Relaxed structures: Fd-3m ZnCr2O4(100) on Fd-3m MgAl2O4(100)

1 cell of ZnCr2O4(100) on 1 of MgAl2O4(100), with [01-1] along [011]; the film is strained by −2.2% and −3.4% in the plane and +3.3% along its normal. The learned potential PET-MAD placed the film on the substrate, for up to three pairs of terminations. DFT then relaxed up to 6 Å on each side of the interface, with the rest of the substrate held and the rest of the film rigid, and the same atoms of each slab alone.

The interface (18 Al, 18 Cr, 9 Mg, 72 O and 9 Zn atoms), relaxed in r2SCAN+rVV10:
126
Lattice="5.7005 0 0 0 5.7005 0 0 0 51.84" pbc="T T F"
O 1.285 3.203 6.775
O 4.088 4.568 7.323
Al 5.66 3.941 7.409
Mg 2.751 3.095 7.946
O 5.614 1.124 9.019
O 2.785 1.272 9.125
O 0.094 4.374 9.149
Al 4.183 5.614 9.058
Al 1.347 0.054 9.383
O 2.715 4.439 9.395
Mg 0.008 2.702 10.189
O 4.086 0.012 11.068
O 1.56 0.078 11.187
Al 2.87 1.448 11.211
Al 2.835 4.282 11.232
O 1.573 2.844 11.335
O 4.125 2.849 11.312
Mg 5.639 5.698 12.234
O 2.85 1.578 13.126
O 2.85 4.122 13.126
Al 1.425 2.85 13.234
Al 4.275 2.85 13.234
O 0 1.578 13.342
O 0 4.122 13.342
Mg 2.85 0 14.242
O 1.272 2.85 15.141
O 4.429 2.85 15.141
Al 0 1.425 15.249
Al 0 4.275 15.249
O 1.272 0 15.358
O 4.429 0 15.358
Mg 2.85 2.85 16.257
O 0 1.272 17.156
O 0 4.429 17.156
Al 1.425 0 17.265
Al 4.275 0 17.265
O 2.85 1.272 17.373
O 2.85 4.429 17.373
Mg 0 2.85 18.273
O 1.578 0 19.172
O 4.122 0 19.172
Al 2.85 1.425 19.28
Al 2.85 4.275 19.28
O 1.578 2.85 19.389
O 4.122 2.85 19.389
Mg 5.699 0 20.291
O 2.851 1.577 21.186
O 2.851 4.123 21.186
Al 1.428 2.85 21.294
Al 4.274 2.85 21.299
O 0.003 1.581 21.405
O 0.003 4.119 21.405
Mg 2.844 5.699 22.309
O 1.281 2.849 23.196
O 4.424 2.85 23.211
Al 0.007 1.432 23.311
Al 0.009 4.268 23.311
O 1.275 0.001 23.445
O 4.451 5.699 23.386
Mg 2.842 2.845 24.345
O 0.027 1.31 25.22
O 0.03 4.386 25.221
Al 1.397 0.002 25.366
Cr 4.261 5.693 25.375
O 2.781 1.286 25.492
O 2.77 4.408 25.482
Zn 5.672 2.847 26.411
O 1.447 0.009 27.281
O 4.157 0.009 27.35
Cr 2.808 1.424 27.485
Cr 2.803 4.294 27.475
O 1.47 2.853 27.636
O 4.151 2.864 27.619
Zn 5.682 0.005 28.546
O 2.808 1.511 29.468
O 2.812 4.204 29.461
Cr 1.388 2.853 29.624
Cr 4.236 2.861 29.616
O 5.655 1.513 29.764
O 5.669 4.2 29.765
Zn 2.814 0.004 30.686
O 1.291 2.83 31.619
O 4.333 2.882 31.62
Cr 5.662 1.432 31.748
Cr 5.663 4.282 31.749
O 4.332 0.032 31.877
O 1.291 5.682 31.876
Zn 2.811 2.856 32.83
O 5.691 1.33 33.772
O 5.636 4.384 33.771
Cr 1.387 0.006 33.903
Cr 4.238 0.006 33.903
O 2.84 1.329 34.035
O 2.786 4.384 34.035
Zn 5.663 2.857 34.977
O 1.483 0.032 35.93
O 4.142 5.681 35.929
Cr 2.813 1.432 36.059
Cr 2.812 4.282 36.058
O 4.141 2.832 36.186
O 1.482 2.882 36.188
Zn 5.662 0.006 37.14
O 2.786 1.534 38.081
O 2.841 4.18 38.082
Cr 1.387 2.857 38.213
Cr 4.238 2.857 38.213
O 5.636 1.534 38.345
O 5.69 4.179 38.346
Zn 2.896 0.007 39.278
O 1.28 2.842 40.249
O 4.333 2.858 40.234
O 1.303 0.03 40.412
Cr 5.634 1.43 40.361
Cr 5.649 4.288 40.375
O 4.367 0.014 40.534
Zn 2.834 2.748 41.453
Cr 1.532 0.029 42.301
O 0.068 4.409 42.37
O 0.056 1.323 42.511
O 2.797 4.326 42.631
O 2.886 1.25 42.679
Cr 4.331 0 42.818
Zn 0.475 2.898 43.553
Cr 2.925 4.062 44.579
O 4.326 5.098 44.634
O 1.543 3.146 45.046

The strained slab of Fd-3m ZnCr2O4(100) alone (18 Cr, 36 O and 9 Zn atoms), relaxed in r2SCAN+rVV10:
63
Lattice="5.7005 0 0 0 5.7005 0 0 0 33.6" pbc="T T F"
O 5.516 1.324 6.964
O 4.049 4.206 7.428
Cr 5.261 5.517 7.755
Zn 5.521 2.816 8.074
O 1.499 5.658 8.988
Cr 2.958 4.256 9.149
Cr 2.799 1.358 9.348
O 1.499 2.831 9.31
O 4.243 0.031 9.358
O 4.163 2.766 9.526
Zn 0.192 0.004 10.45
O 2.777 4.199 11.215
O 2.759 1.486 11.263
Cr 1.373 2.862 11.384
Cr 4.207 2.851 11.436
O 5.653 1.522 11.593
O 5.659 4.181 11.586
Zn 2.822 5.655 12.489
O 1.292 2.827 13.428
O 4.333 2.879 13.428
Cr 5.662 1.429 13.556
Cr 5.663 4.279 13.558
O 4.332 0.029 13.686
O 1.292 5.679 13.684
Zn 2.812 2.853 14.638
O 5.691 1.327 15.58
O 5.636 4.381 15.58
Cr 1.388 0.003 15.711
Cr 4.238 0.003 15.711
O 2.841 1.326 15.844
O 2.786 4.381 15.844
Zn 5.663 2.854 16.785
O 1.483 0.029 17.738
O 4.142 5.678 17.738
Cr 2.813 1.429 17.868
Cr 2.812 4.279 17.866
O 4.142 2.828 17.995
O 1.482 2.879 17.996
Zn 5.662 0.002 18.949
O 2.786 1.531 19.89
O 2.841 4.177 19.89
Cr 1.388 2.853 20.021
Cr 4.238 2.853 20.022
O 5.636 1.531 20.154
O 5.691 4.176 20.154
Zn 2.896 0.004 21.087
O 4.334 2.855 22.042
O 1.28 2.839 22.057
O 1.304 0.027 22.221
Cr 5.635 1.427 22.169
Cr 5.65 4.284 22.183
O 4.367 0.011 22.343
Zn 2.834 2.745 23.262
Cr 1.532 0.026 24.11
O 0.069 4.406 24.178
O 0.056 1.32 24.32
O 2.797 4.323 24.44
O 2.886 1.246 24.487
Cr 4.332 5.697 24.627
Zn 0.475 2.895 25.361
Cr 2.925 4.059 26.388
O 4.326 5.095 26.442
O 1.544 3.143 26.855

The interface (18 Al, 18 Cr, 9 Mg, 72 O and 9 Zn atoms), relaxed in r2SCAN+rVV10:
126
Lattice="5.7005 0 0 0 5.7005 0 0 0 51.84" pbc="T T F"
O 1.285 3.203 6.739
O 4.088 4.568 7.287
Al 5.66 3.941 7.372
Mg 2.751 3.095 7.91
O 5.614 1.124 8.983
Al 4.183 5.614 9.022
O 2.785 1.272 9.089
O 0.094 4.374 9.113
Al 1.347 0.054 9.347
O 2.715 4.439 9.358
Mg 0.008 2.702 10.153
O 4.086 0.012 11.032
O 1.56 0.078 11.151
Al 2.87 1.448 11.175
Al 2.835 4.282 11.196
O 1.573 2.844 11.299
O 4.125 2.849 11.276
Mg 5.639 5.698 12.198
O 2.85 1.578 13.089
O 2.85 4.122 13.089
Al 1.425 2.85 13.198
Al 4.275 2.85 13.198
O 0 1.578 13.306
O 0 4.122 13.306
Mg 2.85 0 14.206
O 1.272 2.85 15.105
O 4.429 2.85 15.105
Al 0 1.425 15.213
Al 0 4.275 15.213
O 1.272 0 15.322
O 4.429 0 15.322
Mg 2.85 2.85 16.221
O 0 1.272 17.12
O 0 4.429 17.12
Al 1.425 0 17.229
Al 4.275 0 17.229
O 2.85 1.272 17.337
O 2.85 4.429 17.337
Mg 0 2.85 18.236
O 1.578 0 19.136
O 4.122 0 19.136
Al 2.85 1.425 19.244
Al 2.85 4.275 19.244
O 1.578 2.85 19.352
O 4.122 2.85 19.352
Mg 5.694 5.696 20.276
O 2.852 1.589 21.162
Al 4.302 2.853 21.232
O 2.849 4.12 21.167
Al 1.442 2.852 21.253
O 0.068 1.587 21.376
O 0.06 4.096 21.36
Mg 2.758 0.02 22.31
O 4.469 2.831 23.087
O 4.415 5.653 23.183
Al 5.578 1.333 23.272
Al 5.614 4.321 23.281
O 1.243 2.891 23.382
O 1.19 5.677 23.48
Mg 3.083 3.035 24.25
O 5.573 1.361 25.2
Al 1.261 0.04 25.377
O 2.466 1.472 25.373
O 5.549 4.314 25.359
Cr 1.058 2.833 25.504
O 2.428 4.297 25.555
Zn 4.059 1.348 26.436
O 1.094 5.632 27.287
O 1.049 2.938 27.421
Cr 2.51 4.265 27.508
Cr 5.351 4.293 27.46
O 3.948 2.922 27.637
O 3.939 5.607 27.673
Zn 1.114 1.377 28.574
O 2.611 4.263 29.494
O 5.306 4.278 29.452
Cr 3.959 2.844 29.628
Cr 3.961 5.69 29.647
O 2.617 1.41 29.789
O 5.303 1.423 29.786
Zn 1.097 4.267 30.699
O 3.986 0.09 31.638
O 3.934 2.749 31.638
Cr 2.535 1.419 31.768
Cr 5.385 1.42 31.766
O 1.135 0.09 31.894
O 1.084 2.75 31.896
Zn 3.961 4.271 32.849
O 2.432 1.446 33.79
O 5.487 1.391 33.79
Cr 1.11 2.845 33.921
Cr 1.11 5.695 33.921
O 5.487 4.242 34.054
O 2.433 4.296 34.054
Zn 3.96 1.419 34.995
O 1.136 2.94 35.948
O 1.084 5.599 35.948
Cr 2.534 4.27 36.077
Cr 5.385 4.269 36.078
O 3.985 2.941 36.205
O 3.935 5.6 36.206
Zn 1.111 1.42 37.159
O 2.637 4.242 38.1
O 5.282 4.296 38.1
Cr 3.96 2.845 38.232
Cr 3.96 5.695 38.231
O 2.637 1.392 38.364
O 5.283 1.446 38.364
Zn 1.109 4.339 39.297
O 3.961 0.088 40.259
O 3.972 2.74 40.258
Cr 2.518 1.422 40.375
Cr 5.378 1.385 40.387
O 1.045 2.765 40.45
O 1.097 0.116 40.551
Zn 4.113 4.271 41.465
O 2.414 1.545 42.314
Cr 1.042 2.952 42.365
O 5.513 1.467 42.617
O 2.485 4.206 42.598
Cr 1.225 0.077 42.765
O 5.592 4.382 42.77
Zn 3.803 1.559 43.733
Cr 3.14 4.335 44.427
O 2.381 0.225 44.5
O 3.86 2.912 45.035

The strained slab of Fd-3m ZnCr2O4(100) alone (18 Cr, 36 O and 9 Zn atoms), relaxed in r2SCAN+rVV10:
63
Lattice="5.7005 0 0 0 5.7005 0 0 0 33.6" pbc="T T F"
O 5.547 1.601 6.975
O 2.663 3.068 7.439
Cr 1.354 1.853 7.768
Zn 4.053 1.596 8.085
O 1.21 5.618 8.997
Cr 2.613 4.16 9.16
O 4.038 5.618 9.321
O 1.139 2.873 9.371
Cr 5.511 4.318 9.358
O 4.103 2.955 9.536
Zn 1.165 1.223 10.461
O 2.671 4.34 11.226
O 5.384 4.357 11.273
Cr 4.007 0.044 11.395
Cr 4.019 2.91 11.447
O 2.688 1.458 11.597
O 5.347 1.463 11.604
Zn 1.215 4.295 12.499
O 4.042 0.124 13.438
O 3.99 2.784 13.439
Cr 2.591 1.453 13.568
Cr 5.441 1.454 13.567
O 1.191 0.125 13.695
O 1.14 2.784 13.696
Zn 4.017 4.305 14.649
O 5.543 1.426 15.591
O 2.488 1.48 15.59
Cr 1.166 0.029 15.722
Cr 1.166 2.879 15.722
O 2.489 4.33 15.854
O 5.544 4.276 15.855
Zn 4.016 1.453 16.796
O 1.192 2.975 17.748
O 1.14 5.634 17.749
Cr 2.59 4.304 17.877
Cr 5.441 4.303 17.879
O 4.041 2.975 18.005
O 3.991 5.635 18.007
Zn 1.167 1.455 18.959
O 2.693 4.276 19.901
O 5.338 4.331 19.901
Cr 4.016 0.029 20.032
Cr 4.016 2.879 20.032
O 2.693 1.426 20.165
O 5.339 1.48 20.165
Zn 1.166 4.373 21.098
O 4.017 0.122 22.059
O 4.028 2.774 22.059
Cr 5.434 1.419 22.188
Cr 2.574 1.456 22.175
O 1.101 2.8 22.251
O 1.153 0.15 22.352
Zn 4.169 4.306 23.265
O 2.47 1.579 24.114
Cr 1.098 2.986 24.165
O 5.569 1.501 24.417
O 2.541 4.24 24.399
Cr 1.281 0.112 24.565
O 5.648 4.416 24.57
Zn 3.859 1.593 25.534
Cr 3.196 4.37 26.227
O 2.437 0.259 26.3
O 3.916 2.946 26.836
